Relaxed point defects in GeSeGa2 (P-4m2)

Each is one defect in a periodic cell, named by the atoms that it adds and removes. Nearby atoms may have rearranged, and its site needn't be the most stable one. Unless it was free, the lattice is the bulk crystal's, which may come from another functional.

One Se vacancy (Ga24Ge12Se11, charge -2), loosely relaxed in r2SCAN+rVV10:
47
Lattice="8.2184 -4.1092 5.5601 4.1092 8.2184 -5.5601 -4.1092 8.2184 5.5601" pbc="T T T"
Ge 4.078 8.275 -5.47
Se 6.193 6.152 -2.903
Se 2.073 6.145 -2.722
Ga 5.899 8.481 -1.708
Ga 6.153 4.11 -1.292
Ga 2.097 12.253 -1.278
Ga 2.016 8.27 -1.239
Ga 2.027 4.063 -1.144
Ge 4.121 8.255 -0.059
Ge 4.141 4.053 0.023
Ge 8.195 4.133 -0.005
Ge -0.005 8.162 0.048
Ge 0.058 3.858 0.284
Ga 4.048 6.183 1.15
Ga 8.077 6.257 1.132
Ga 4.173 10.333 1.145
Ga 0.003 14.346 1.189
Ga 8.226 2.096 1.318
Ga 0.045 6.073 1.282
Ga -0.029 10.237 1.263
Ga 0.404 1.784 1.833
Ga 3.834 2.332 1.766
Se 6.097 6.143 2.741
Se 10.189 6.159 2.691
Se 2.081 10.296 2.723
Se -2.06 6.162 2.794
Se 2.076 6.175 2.813
Se 6.18 10.279 2.777
Se 6.251 2.019 2.88
Ga 2.33 3.711 3.782
Ga 6.149 8.203 4.279
Ga 6.175 12.366 4.343
Ga 6.168 4.083 4.366
Ga -2.09 8.227 4.382
Ga 1.968 8.346 4.42
Ga 6.193 -0.088 4.49
Ge 3.9 0.087 5.32
Ge 0.229 4.076 5.26
Ge 4.052 4.114 5.508
Ge 8.224 8.164 5.528
Ge 4.099 8.273 5.57
Ge -0.093 8.452 5.775
Ga 0.072 6.169 6.611
Ga 4.103 2.053 6.743
Ga 4.069 6.168 6.759
Se 2.056 6.16 8.326
Se 6.126 6.15 8.349

One Se vacancy (Ga24Ge12Se11, charge -1, atomic moments summing to 0.6 μB), loosely relaxed in r2SCAN+rVV10:
47
Lattice="8.2184 -4.1092 5.5601 4.1092 8.2184 -5.5601 -4.1092 8.2184 5.5601" pbc="T T T"
Ge 4.122 8.243 -5.448
Se 6.191 6.131 -2.877
Se 2.062 6.134 -2.727
Ga 5.989 8.475 -1.709
Ga 2.079 12.281 -1.277
Ga 2.015 4.051 -1.19
Ga 6.157 4.09 -1.25
Ga 2.027 8.279 -1.242
Ge 4.147 8.275 -0.095
Ge 4.101 4.077 0.028
Ge 8.206 4.119 0.016
Ge -0.007 8.162 0.021
Ge 0.061 3.874 0.247
Ga 8.089 6.239 1.147
Ga 4.08 6.209 1.173
Ga -0.023 10.229 1.25
Ga 4.173 10.334 1.177
Ga -0.002 14.323 1.231
Ga 8.22 2.076 1.321
Ga 0.033 6.086 1.273
Ga 3.824 2.261 1.737
Ga 0.449 1.843 1.82
Se 10.232 6.168 2.712
Se 2.077 10.303 2.717
Se 2.08 6.193 2.783
Se 6.111 6.161 2.756
Se 6.184 10.316 2.809
Se 6.219 2.003 2.885
Ga 2.223 3.741 3.793
Ga 6.153 8.218 4.285
Ga 6.158 4.078 4.356
Ga -2.075 8.243 4.351
Ga 1.999 8.346 4.405
Ga 6.185 12.382 4.374
Ga 6.179 -0.102 4.489
Ge 0.181 4.079 5.297
Ge 3.919 0.078 5.365
Ge 4.026 4.099 5.464
Ge 8.22 8.164 5.529
Ge 4.11 8.262 5.567
Ge -0.075 8.418 5.727
Ga 0.066 6.166 6.644
Ga 4.036 6.159 6.739
Ga 4.088 2.069 6.755
Se 6.141 2.069 8.338
Se 6.107 6.135 8.307
Se 2.053 6.153 8.332

One Se vacancy (Ga24Ge12Se11, charge -3, atomic moments summing to 0.6 μB), loosely relaxed in r2SCAN+rVV10:
47
Lattice="8.2184 -4.1092 5.5601 4.1092 8.2184 -5.5601 -4.1092 8.2184 5.5601" pbc="T T T"
Se 6.196 6.141 -2.853
Se 2.086 6.127 -2.708
Ga 6.096 8.592 -1.863
Ga 6.125 4.073 -1.236
Ga 2.053 8.271 -1.219
Ga 2.069 12.291 -1.239
Ga 2.054 4.041 -1.137
Ge 4.245 8.263 -0.177
Ge 8.212 4.112 0.003
Ge 4.117 3.951 0.142
Ge 0.015 0.14 0.172
Ge 0.047 3.901 0.237
Ga 4.082 6.187 1.102
Ga 4.175 10.301 1.135
Ga 0.01 6.11 1.248
Ga 8.113 6.232 1.157
Ga 0.014 14.391 1.223
Ga 8.237 2.065 1.32
Ga -0.025 10.257 1.267
Ga 0.428 1.969 1.927
Ga 3.73 2.098 1.898
Se 2.07 6.206 2.74
Se 6.11 6.167 2.747
Se 10.193 6.182 2.737
Se 2.099 10.284 2.704
Se 6.185 10.299 2.798
Se 6.254 2.007 2.865
Ga 2.105 3.718 3.69
Ga 6.128 4.081 4.348
Ga 6.146 8.215 4.285
Ga 1.991 8.282 4.35
Ga -2.076 8.218 4.395
Ga 6.215 12.379 4.384
Ga 6.199 -0.078 4.472
Ge 0.177 4.097 5.33
Ge 3.934 0.057 5.359
Ge 3.952 4.085 5.408
Ge 8.198 4.088 5.578
Ge 4.095 8.244 5.564
Ge 8.202 8.204 5.552
Ge -0.037 8.407 5.709
Ga 4.091 2.06 6.722
Ga 4.048 6.123 6.73
Ga 0.036 6.163 6.652
Se 6.13 2.068 8.34
Se 6.117 6.137 8.328
Se 2.056 6.156 8.336

One Ge vacancy (Ga24Ge11Se12, charge -4), loosely relaxed in r2SCAN+rVV10:
47
Lattice="8.2184 -4.1092 5.5601 4.1092 8.2184 -5.5601 -4.1092 8.2184 5.5601" pbc="T T T"
Se 6.186 6.183 -2.832
Ga 2.031 4.169 -1.291
Ga 2.007 8.207 -1.264
Ga 6.186 8.203 -1.289
Ga 2.026 12.258 -1.266
Ga 6.277 4.164 -1.237
Ge 4.144 4.1 -0.051
Ge 8.453 4.111 -0.148
Ge 4.1 8.215 -0.033
Ge 8.224 8.207 0
Ge 4.109 12.331 0.008
Ge 0.021 4.026 0.059
Ge -0.019 8.222 0.063
Ge 0.011 12.426 0.056
Ga -0.014 1.64 0.89
Ga 0.016 14.813 0.892
Ga 4.111 2.01 1.201
Ga 8.231 2.123 1.205
Ga 4.116 6.145 1.221
Ga 8.243 6.097 1.206
Ga -0.068 6.105 1.269
Ga -0.062 10.342 1.263
Ga 4.167 10.258 1.256
Se 2.085 2.039 2.747
Se 10.276 2.1 2.736
Se 10.287 6.112 2.75
Se 6.168 2.086 2.771
Se -2.077 6.118 2.832
Se 2.066 6.139 2.781
Se 6.169 6.12 2.775
Se 6.181 10.236 2.812
Se 2.067 10.283 2.769
Ga 6.201 0.007 4.31
Ga 2.063 4.049 4.314
Ga 6.145 4.093 4.349
Ga 6.19 8.208 4.306
Ga 1.954 8.229 4.362
Ga -2.774 8.209 4.756
Ga 6.895 12.356 4.807
Ge -0.234 8.219 5.436
Ge 4.086 8.243 5.533
Ge 4.098 4.109 5.624
Ga 0.054 6.231 6.79
Ga 4.09 6.221 6.837
Ga 4.106 2.01 6.859
Se 2.073 6.204 8.357
Se 6.126 6.215 8.362

One Ge vacancy (Ga24Ge11Se12, charge +2), loosely relaxed in r2SCAN+rVV10:
47
Lattice="8.2184 -4.1092 5.5601 4.1092 8.2184 -5.5601 -4.1092 8.2184 5.5601" pbc="T T T"
Se 2.133 6.217 -2.851
Se 6.135 6.204 -2.833
Se 2.148 10.25 -2.825
Ga 2.148 4.121 -1.309
Ga 6.198 4.122 -1.305
Ga 2.079 8.227 -1.269
Ga 6.179 8.2 -1.253
Ga 2.054 12.34 -1.278
Ge 4.163 4.106 0.013
Ge 4.125 8.213 -0.006
Ge 8.23 8.209 0.012
Ge 4.086 12.328 0.006
Ge 8.193 4.108 0.135
Ga 0.028 14.562 1.019
Ga 0.107 2.004 1.142
Ga 4.129 6.17 1.234
Ga 4.102 10.268 1.222
Ga 8.222 2.011 1.307
Ga 4.138 2.079 1.299
Ga -0.002 6.177 1.305
Ga 8.264 6.2 1.304
Ga -0.038 10.288 1.311
Se 2.065 2.029 2.775
Se 6.178 2.046 2.816
Se 2.051 6.161 2.777
Se 6.167 6.162 2.776
Se 2.049 10.283 2.772
Se 6.199 10.258 2.772
Ga 6.159 -0.029 4.311
Ga 2.025 4.121 4.321
Ga 6.149 4.122 4.312
Ga 1.987 8.218 4.27
Ga 6.088 8.194 4.288
Ga 6.052 12.257 4.278
Ga -2.17 8.197 4.531
Ge 8.269 0.031 5.461
Ge 4.095 4.107 5.545
Ge 8.222 4.126 5.53
Ge 8.18 8.218 5.49
Ge 4.04 8.217 5.574
Ge 0.001 8.214 5.679
Ga 4.133 2.06 6.785
Ga 4.114 6.147 6.799
Ga 0.004 6.121 6.86
Se 6.117 2.098 8.389
Se 2.112 6.102 8.38
Se 6.116 6.111 8.401

One Ge vacancy (Ga24Ge11Se12, charge -2), loosely relaxed in r2SCAN+rVV10:
47
Lattice="8.2184 -4.1092 5.5601 4.1092 8.2184 -5.5601 -4.1092 8.2184 5.5601" pbc="T T T"
Se 6.145 6.213 -2.835
Se 2.107 10.233 -2.767
Ga 6.301 4.189 -1.268
Ga 1.987 12.327 -1.262
Ga 2.089 4.113 -1.214
Ga 2.007 8.222 -1.228
Ga 6.221 8.174 -1.241
Ge 8.446 4.112 -0.095
Ge 4.213 4.098 -0.007
Ge 4.114 8.204 -0.03
Ge 4.068 12.35 -0.01
Ge 0.038 3.866 0.095
Ge -0.027 8.229 0.066
Ga -0.262 15.053 1.023
Ga 0.26 1.395 1.055
Ga 8.209 2.084 1.221
Ga 4.144 6.156 1.242
Ga 4.104 10.272 1.206
Ga -0.027 10.412 1.247
Ga 4.164 2.021 1.251
Ga -0.074 6.056 1.287
Ga 8.323 6.11 1.26
Se 6.169 10.223 2.724
Se 2.151 2.025 2.806
Se 6.207 2.027 2.812
Se 10.195 2.076 2.809
Se 2.056 6.143 2.77
Se 6.213 6.137 2.775
Se 2.05 10.316 2.758
Ga 6.231 -0.084 4.321
Ga 2.034 4.092 4.323
Ga 6.155 4.103 4.325
Ga 1.91 8.231 4.296
Ga 6.122 8.233 4.292
Ga -2.609 8.432 4.52
Ga 6.694 12.127 4.485
Ge -0.213 8.222 5.496
Ge 4.017 8.24 5.51
Ge 4.161 -0.039 5.577
Ge 4.098 4.111 5.578
Ge 8.165 8.474 5.604
Ga 4.141 2.023 6.805
Ga 0 6.198 6.819
Ga 4.071 6.205 6.792
Se 2.093 6.113 8.349
Se 6.13 6.244 8.324
Se 6.106 2.103 8.403

One Ge vacancy (Ga24Ge11Se12, charge -3, atomic moments summing to 0.6 μB), loosely relaxed in r2SCAN+rVV10:
47
Lattice="8.2184 -4.1092 5.5601 4.1092 8.2184 -5.5601 -4.1092 8.2184 5.5601" pbc="T T T"
Se 6.176 6.202 -2.835
Se 2.072 10.219 -2.788
Ga 2.042 4.136 -1.252
Ga 6.262 4.182 -1.253
Ga 6.199 8.2 -1.277
Ga 2.011 12.28 -1.255
Ga 2.006 8.206 -1.249
Ge 8.41 4.12 -0.117
Ge 4.158 4.106 -0.029
Ge 4.108 8.218 -0.033
Ge 8.235 8.204 0.007
Ge 0.015 3.917 0.074
Ge -0.02 8.212 0.067
Ge -0.016 12.505 0.052
Ga -0.087 15.012 0.928
Ga 0.08 1.413 0.965
Ga 4.136 2.025 1.23
Ga 8.23 2.11 1.22
Ga 8.271 6.115 1.234
Ga 4.13 6.159 1.23
Ga 4.139 10.274 1.233
Ga -0.068 6.058 1.279
Ga -0.042 10.368 1.262
Se 2.108 2.039 2.765
Se 6.19 2.062 2.791
Se 10.248 2.085 2.768
Se 2.065 6.143 2.776
Se 6.185 6.137 2.781
Se -2.091 6.153 2.841
Se 2.064 10.299 2.768
Se 6.18 10.259 2.78
Ga 6.205 -0.033 4.32
Ga 2.056 4.069 4.313
Ga 6.153 4.099 4.339
Ga 1.958 8.23 4.335
Ga 6.163 8.231 4.303
Ga -2.634 8.275 4.618
Ga 6.723 12.263 4.598
Ge -0.186 8.226 5.473
Ge 4.069 8.245 5.533
Ge -0.012 4.128 5.558
Ge 4.1 4.119 5.604
Ga 4.124 2.026 6.835
Ga 0.032 6.218 6.806
Ga 4.095 6.215 6.829
Se 2.085 6.16 8.357
Se 6.134 6.196 8.363

One Ge vacancy (Ga24Ge11Se12, charge -1, atomic moments summing to 0.6 μB), relaxed in r2SCAN+rVV10:
47
Lattice="8.2184 -4.1092 5.5601 4.1092 8.2184 -5.5601 -4.1092 8.2184 5.5601" pbc="T T T"
Ga 3.964 6.78 -4.394
Se 6.142 6.196 -2.799
Se 2.112 10.243 -2.73
Ga 6.37 4.142 -1.251
Ga 2.139 4.076 -1.203
Ga 2.018 8.218 -1.199
Ga 6.226 8.176 -1.224
Ga 1.973 12.371 -1.247
Ge 8.54 4.101 -0.055
Ge 4.263 4.092 0.016
Ge 4.126 8.204 -0.01
Ge 4.054 12.354 -0.01
Ge 0.057 3.86 0.076
Ge -0.034 8.223 0.059
Ga 0.147 1.444 1.181
Ga 8.25 2.06 1.234
Ga 4.102 10.28 1.207
Ga 4.14 2.026 1.269
Ga -0.045 6.053 1.285
Ga 8.356 6.123 1.265
Ga 4.165 6.158 1.254
Ga -0.054 10.409 1.25
Se 6.187 10.246 2.703
Se 2.034 10.312 2.747
Se 2.127 2.02 2.824
Se 6.219 2.018 2.796
Se 10.227 2.062 2.839
Se 6.24 6.147 2.772
Se 2.053 6.15 2.772
Ga 6.249 -0.093 4.294
Ga 2.02 4.104 4.324
Ga 6.155 4.102 4.304
Ga 1.831 8.246 4.281
Ga 6.082 8.259 4.268
Ga -2.699 8.357 4.429
Ga 6.771 12.213 4.378
Ge -0.307 8.238 5.511
Ge 3.967 8.25 5.483
Ge 4.185 -0.047 5.56
Ge 4.098 4.107 5.552
Ge 8.124 8.477 5.594
Ga 4.062 6.209 6.747
Ga 4.142 2.018 6.771
Ga -0.046 6.198 6.803
Se 2.077 6.135 8.301
Se 6.096 6.228 8.309
Se 6.103 2.1 8.375

One Ga vacancy (Ga23Ge12Se12, charge -3), loosely relaxed in r2SCAN+rVV10:
47
Lattice="8.2184 -4.1092 5.5601 4.1092 8.2184 -5.5601 -4.1092 8.2184 5.5601" pbc="T T T"
Se 6.197 6.173 -2.832
Ga 6.165 4.143 -1.271
Ga 2.022 8.291 -1.313
Ga 6.215 8.285 -1.323
Ga 2.023 12.249 -1.303
Ga 1.896 4.155 -1.159
Ge 4.082 4.097 -0.054
Ge 4.122 8.218 -0.081
Ge 8.234 4.125 -0.038
Ge 0.001 8.212 0.012
Ge -0.001 12.352 0.01
Ge -0.012 0.413 0.31
Ge 0.008 3.718 0.308
Ga -0.037 6.026 1.081
Ga -0.012 14.538 1.08
Ga 8.212 2.084 1.24
Ga 4.111 6.16 1.189
Ga 4.131 10.259 1.201
Ga 4.118 2.055 1.261
Ga 8.252 6.162 1.273
Ga -0.05 10.281 1.262
Se 2.096 2.056 2.705
Se 2.081 6.148 2.736
Se 10.286 6.163 2.713
Se 6.185 2.07 2.788
Se 10.254 2.088 2.757
Se 6.147 6.16 2.766
Se -2.071 10.278 2.819
Se 2.07 10.269 2.755
Se 6.162 10.25 2.784
Ga 2.083 4.032 4.25
Ga 6.157 4.112 4.323
Ga 2.041 8.184 4.286
Ga 6.156 8.204 4.312
Ga 6.303 0.02 4.445
Ga -2.214 8.177 4.431
Ga 6.303 12.317 4.421
Ge 4.126 -0.015 5.539
Ge 0.006 4.101 5.505
Ge -0.023 8.219 5.529
Ge 4.096 4.111 5.581
Ge 4.092 8.219 5.567
Ga 4.114 2.026 6.811
Ga 0.051 6.157 6.783
Ga 4.109 6.165 6.839
Se 6.147 2.032 8.343
Se 2.073 6.164 8.364

One Ga vacancy (Ga23Ge12Se12, charge -1), relaxed in r2SCAN+rVV10:
47
Lattice="8.2184 -4.1092 5.5601 4.1092 8.2184 -5.5601 -4.1092 8.2184 5.5601" pbc="T T T"
Se 2.044 6.174 -2.757
Se 6.166 6.213 -2.796
Ga 6.157 4.133 -1.257
Ga 2.036 8.272 -1.26
Ga 6.195 8.315 -1.281
Ga 2.011 12.254 -1.28
Ga 2.05 4.035 -1.226
Ge 4.093 12.297 -0.061
Ge 4.124 4.089 0.02
Ge 8.209 4.143 0.002
Ge 0.013 8.091 0.038
Ge 4.126 8.231 -0.028
Ge 8.203 8.203 0.033
Ge -0.003 12.454 0.026
Ga 8.22 2.072 1.247
Ga 4.128 6.172 1.229
Ga 0.031 10.275 1.234
Ga 4.14 10.276 1.243
Ga 4.142 2.045 1.326
Ga -0.002 5.863 1.268
Ga 8.218 6.164 1.323
Ga -0.015 14.686 1.255
Se 2.107 2.056 2.729
Se 6.215 2.019 2.826
Se 2.076 6.113 2.773
Se -2.052 6.16 2.828
Se 6.157 6.16 2.819
Se 10.215 6.151 2.771
Se 2.079 10.278 2.776
Se 6.192 10.303 2.806
Ga 6.146 -0.104 4.33
Ga 2.075 4.007 4.283
Ga 6.17 4.082 4.345
Ga 2.038 8.2 4.284
Ga 6.159 8.246 4.325
Ga -2.057 8.319 4.309
Ga 6.164 12.414 4.306
Ge 0.001 8.248 5.55
Ge 4.091 8.233 5.547
Ge 8.213 -3.617 5.563
Ge 8.205 -0.488 5.572
Ge 4.103 4.089 5.574
Ga -0.054 6.148 6.714
Ga 4.149 2.042 6.834
Ga 4.091 6.165 6.77
Se 1.997 6.166 8.248
Se 6.184 6.182 8.266

One Ga vacancy (Ga23Ge12Se12, charge -2, atomic moments summing to 0.6 μB), loosely relaxed in r2SCAN+rVV10:
47
Lattice="8.2184 -4.1092 5.5601 4.1092 8.2184 -5.5601 -4.1092 8.2184 5.5601" pbc="T T T"
Se 6.184 6.199 -2.812
Ga 6.161 4.138 -1.268
Ga 2.028 8.285 -1.291
Ga 6.201 8.31 -1.303
Ga 2.018 12.246 -1.288
Ga 1.979 4.094 -1.195
Ge 4.121 8.227 -0.055
Ge 4.107 4.095 -0.016
Ge 8.219 4.136 -0.021
Ge 0.007 8.154 0.028
Ge 8.217 8.2 0.003
Ge -0.005 12.399 0.018
Ge -0.008 0.422 0.159
Ge -0.003 3.702 0.156
Ga 8.218 2.08 1.24
Ga -0.015 5.962 1.197
Ga 4.124 6.168 1.208
Ga -0.014 10.279 1.25
Ga 4.136 10.27 1.222
Ga -0.013 14.593 1.186
Ga 4.131 2.055 1.297
Ga 8.235 6.162 1.3
Se 2.087 2.059 2.702
Se 10.258 6.159 2.733
Se 6.203 2.048 2.805
Se 10.26 2.077 2.782
Se -2.062 6.142 2.805
Se 2.08 6.132 2.754
Se 6.152 6.157 2.796
Se 2.073 10.273 2.764
Se 6.177 10.271 2.792
Ga 2.077 4.017 4.259
Ga 6.162 4.095 4.338
Ga 2.042 8.194 4.284
Ga 6.155 8.223 4.319
Ga 6.222 -0.042 4.379
Ga -2.135 8.24 4.368
Ga 6.233 12.356 4.364
Ge -0.002 4.091 5.503
Ge -0.009 8.24 5.538
Ge 4.094 4.102 5.576
Ge 4.091 8.225 5.56
Ga 0.004 6.157 6.747
Ga 4.129 2.034 6.816
Ga 4.098 6.164 6.808
Se 2.036 6.161 8.311
Se 6.163 6.17 8.329

One interstitial Se atom (Ga24Ge12Se13, charge -2), loosely relaxed in r2SCAN+rVV10:
49
Lattice="8.2184 -4.1092 5.5601 4.1092 8.2184 -5.5601 -4.1092 8.2184 5.5601" pbc="T T T"
Se 2.969 8.088 -3.395
Se 6.344 6.185 -2.758
Ga 1.977 3.75 -1.217
Ga 6.286 4.118 -1.155
Ga 6.166 8.23 -1.231
Ga 2.076 8.501 -1.223
Ga 1.943 12.658 -1.136
Ge 4.108 4.096 -0.065
Ge 0.043 8.225 -0.039
Ge 8.196 8.155 0.03
Ge -0.005 3.865 0.143
Ge 4.118 8.28 0.056
Ge 8.342 4.074 0.191
Ge -0.06 12.538 0.176
Ga 0.121 6.077 1.087
Ga 0.116 10.342 1.144
Ga 4.145 2.069 1.235
Ga 4.074 6.163 1.203
Ga 0.309 14.657 1.173
Ga 0.101 1.766 1.27
Ga 4.168 10.327 1.275
Ga 8.193 1.955 1.408
Ga 8.188 6.179 1.412
Se 2.058 6.158 2.747
Se 2.136 2.019 2.764
Se 6.082 2.001 2.84
Se 6.075 6.167 2.824
Se 2.114 10.308 2.784
Se 6.19 10.297 2.818
Se 9.896 6.591 3.092
Se 9.705 1.664 3.218
Ga -1.754 8.19 3.931
Ga 2.017 4.079 4.268
Ga 6.158 4.097 4.327
Ga 2.106 8.225 4.271
Ga 6.186 -0.054 4.396
Ga 6.176 8.27 4.362
Ga 6.316 12.317 4.446
Ge -3.701 8.27 5.14
Ge 4.068 4.076 5.538
Ge -0.027 4.157 5.543
Ge 0.062 8.243 5.511
Ge 4.104 8.224 5.557
Ga 4.091 2.019 6.781
Ga 4.088 6.142 6.756
Ga 0.121 6.205 6.795
Se 6.273 2.057 8.15
Se 6.267 6.112 8.141
Se 2.112 6.181 8.367

One interstitial Se atom (Ga24Ge12Se13, charge -1, atomic moments summing to 0.6 μB), relaxed in r2SCAN+rVV10:
49
Lattice="8.2184 -4.1092 5.5601 4.1092 8.2184 -5.5601 -4.1092 8.2184 5.5601" pbc="T T T"
Se 2.876 7.791 -3.391
Se 6.361 6.192 -2.747
Ga 2.063 3.762 -1.233
Ga 6.275 4.124 -1.169
Ga 6.197 8.249 -1.229
Ga 2.128 8.487 -1.202
Ga 2.028 12.627 -1.206
Ge 4.133 4.121 -0.034
Ge 0.064 8.229 -0.047
Ge 8.228 8.182 0.036
Ge 0.032 3.862 0.074
Ge 4.162 8.285 0.07
Ge 0.005 12.462 0.082
Ge 8.314 4.069 0.175
Ga 0.12 6.075 1.088
Ga 0.389 14.554 1.138
Ga 4.089 6.183 1.23
Ga 0.146 10.319 1.155
Ga 4.09 2.085 1.251
Ga 4.169 10.343 1.268
Ga -0.123 1.791 1.392
Ga 8.126 1.957 1.383
Ga 8.213 6.18 1.367
Se 2.05 2.027 2.766
Se 6.028 2.016 2.832
Se 2.065 6.172 2.757
Se 6.132 6.184 2.825
Se 2.124 10.321 2.786
Se 6.194 10.308 2.804
Se 10.116 6.547 2.954
Se 9.481 1.687 3.365
Ga -1.799 8.284 4.018
Ga 2.039 4.093 4.27
Ga 6.177 4.108 4.322
Ga 2.098 8.241 4.271
Ga 6.194 -0.039 4.373
Ga 6.183 8.283 4.353
Ga 6.248 12.307 4.396
Ge -3.813 8.259 5.207
Ge 4.091 4.082 5.532
Ge 0.059 8.265 5.532
Ge 0.006 4.176 5.551
Ge 4.108 8.22 5.551
Ga 4.116 2.041 6.794
Ga 4.08 6.143 6.752
Ga 0.122 6.218 6.8
Se 6.278 6.145 8.131
Se 6.265 2.125 8.195
Se 2.109 6.172 8.363

One interstitial Ge atom (Ga24Ge13Se12, charge +2), relaxed in r2SCAN+rVV10:
49
Lattice="8.2184 -4.1092 5.5601 4.1092 8.2184 -5.5601 -4.1092 8.2184 5.5601" pbc="T T T"
Se 6.16 6.134 -2.776
Ga 2.066 4.327 -1.371
Ga 6.168 4.053 -1.277
Ga 6.17 8.173 -1.261
Ga 2.044 8.231 -1.169
Ga 2.013 12.279 -1.177
Ge 2.027 2.016 0.024
Ge 0.034 4.055 0.018
Ge 4.107 4.1 0.01
Ge 8.207 4.111 -0.001
Ge 4.134 8.224 0.01
Ge 8.208 8.193 -0.004
Ge 4.099 12.313 0.003
Ge -0.009 8.199 0.067
Ga 8.25 2.052 1.211
Ga 8.124 6.149 1.241
Ga 0.053 14.37 1.246
Ga 0.059 6.128 1.27
Ga 4.095 6.174 1.271
Ga 0.023 10.26 1.284
Ga 4.168 10.271 1.267
Ga -0.261 2.023 1.41
Ga 4.381 2.056 1.395
Se 10.303 2.197 2.713
Se 2.114 2.061 2.799
Se 6.139 6.133 2.794
Se 2.064 6.174 2.805
Se 2.088 10.26 2.771
Se 6.195 10.274 2.813
Se 6.337 2.029 2.89
Se 10.109 6.144 2.875
Ga -2.037 7.933 4.181
Ga 6.167 -0.095 4.338
Ga 2.048 4.141 4.335
Ga 6.14 8.202 4.305
Ga 2.062 8.25 4.303
Ga 6.147 12.364 4.289
Ga 6.174 4.123 4.363
Ge -4.087 8.212 5.544
Ge 4.108 4.084 5.573
Ge -0.007 8.23 5.57
Ge 4.103 8.204 5.572
Ge 8.166 8.202 5.596
Ga 4.064 2.023 6.783
Ga -0.038 6.145 6.811
Ga 4.084 6.146 6.792
Se 6.165 1.865 8.262
Se 6.151 6.126 8.342
Se 2.04 6.161 8.316

One interstitial Ge atom (Ga24Ge13Se12, charge -2), loosely relaxed in r2SCAN+rVV10:
49
Lattice="8.2184 -4.1092 5.5601 4.1092 8.2184 -5.5601 -4.1092 8.2184 5.5601" pbc="T T T"
Se 6.239 6.097 -2.946
Se 2.136 6.17 -2.75
Ga 6.232 4.178 -1.357
Ga 6.104 7.869 -1.226
Ga 2.046 8.156 -1.201
Ga 2.082 12.296 -1.233
Ga 2.132 4.042 -1.11
Ge 4.273 4.012 -0.01
Ge 8.246 4.137 -0.043
Ge 0.009 12.275 0.002
Ge 4.084 8.022 0.097
Ge -0.004 8.159 0.057
Ge 0.082 3.993 0.219
Ga 4.169 10.214 1.116
Ga 8.105 6.195 1.202
Ga -0.021 14.346 1.209
Ga -0.347 1.869 1.304
Ga 8.356 2.109 1.257
Ga 3.974 6.015 1.342
Ga -0.034 6.129 1.348
Ga 0.022 10.23 1.27
Ga 4.353 2.01 1.427
Ge 2.363 3.132 2.022
Se 6.148 10.238 2.739
Se 2.116 10.358 2.728
Se 6.423 2.08 2.846
Se 6.101 6.138 2.783
Se -2.018 10.287 2.811
Se 9.949 6.104 2.852
Se 2.006 6.43 2.862
Se 0.97 1.562 3.311
Ga 2.163 4.258 4.145
Ga 6.169 12.313 4.226
Ga 6.172 8.187 4.3
Ga 2.095 8.417 4.31
Ga 6.287 0.008 4.384
Ga 6.183 4.119 4.353
Ga -2 8.28 4.373
Ge 0.126 4.077 5.444
Ge 4.101 0.017 5.464
Ge 8.198 12.264 5.481
Ge 4.107 4.151 5.575
Ge 0.083 8.281 5.597
Ge 4.14 8.267 5.584
Ga 0.114 6.141 6.677
Ga 4.069 2.06 6.756
Ga 4.15 6.187 6.82
Se 2.101 6.183 8.327
Se 6.115 2.036 8.378

One interstitial Ge atom (Ga24Ge13Se12, charge -4), loosely relaxed in r2SCAN+rVV10:
49
Lattice="8.2184 -4.1092 5.5601 4.1092 8.2184 -5.5601 -4.1092 8.2184 5.5601" pbc="T T T"
Se 6.446 5.835 -2.981
Ge 4.065 8.125 -2.511
Ga 6.191 4.044 -1.391
Ga 1.937 3.933 -1.24
Ga 6.1 8.54 -1.237
Ga 2.166 8.655 -1.081
Ga 2 12.442 -1.14
Ge 4.117 4.248 -0.176
Ge 8.177 8.163 -0.118
Ge 8.2 3.97 -0.031
Ge 12.287 4.089 0.012
Ge 0.052 8.218 -0.045
Ge -0.043 3.919 0.152
Ge -0.05 12.359 0.152
Ge 4.215 8.696 0.386
Ga 4.076 6.355 1.056
Ga 8.182 1.874 1.193
Ga 4.3 2.219 1.167
Ga 0.035 6.119 1.167
Ga 8.082 6.105 1.155
Ga -0.176 10.233 1.278
Ga -0.094 14.389 1.474
Ga -0.088 1.926 1.56
Ga 4.145 10.682 1.79
Se 2.364 2.264 2.656
Se 6.085 6.119 2.7
Se 2.069 6.202 2.653
Se 9.935 1.716 2.828
Se 6.225 1.967 2.769
Se -1.893 6.236 2.793
Se 9.877 6.467 2.829
Se 1.721 10.207 2.791
Se 6.553 10.217 2.793
Ga 2.131 4.12 4.2
Ga 6.225 4.081 4.238
Ga 1.967 8.187 4.183
Ga 6.189 -0.146 4.298
Ga 6.231 8.198 4.277
Ga 6.185 12.235 4.282
Ga -2.073 8.211 4.376
Ge 0.079 4.065 5.417
Ge 4.062 8.138 5.363
Ge 4.164 4.03 5.504
Ge 0.021 8.298 5.579
Ga 0.096 6.133 6.639
Ga 4.097 6.108 6.7
Ga 4.317 1.972 6.778
Se 2.104 6.08 8.249
Se 6.001 6.067 8.345
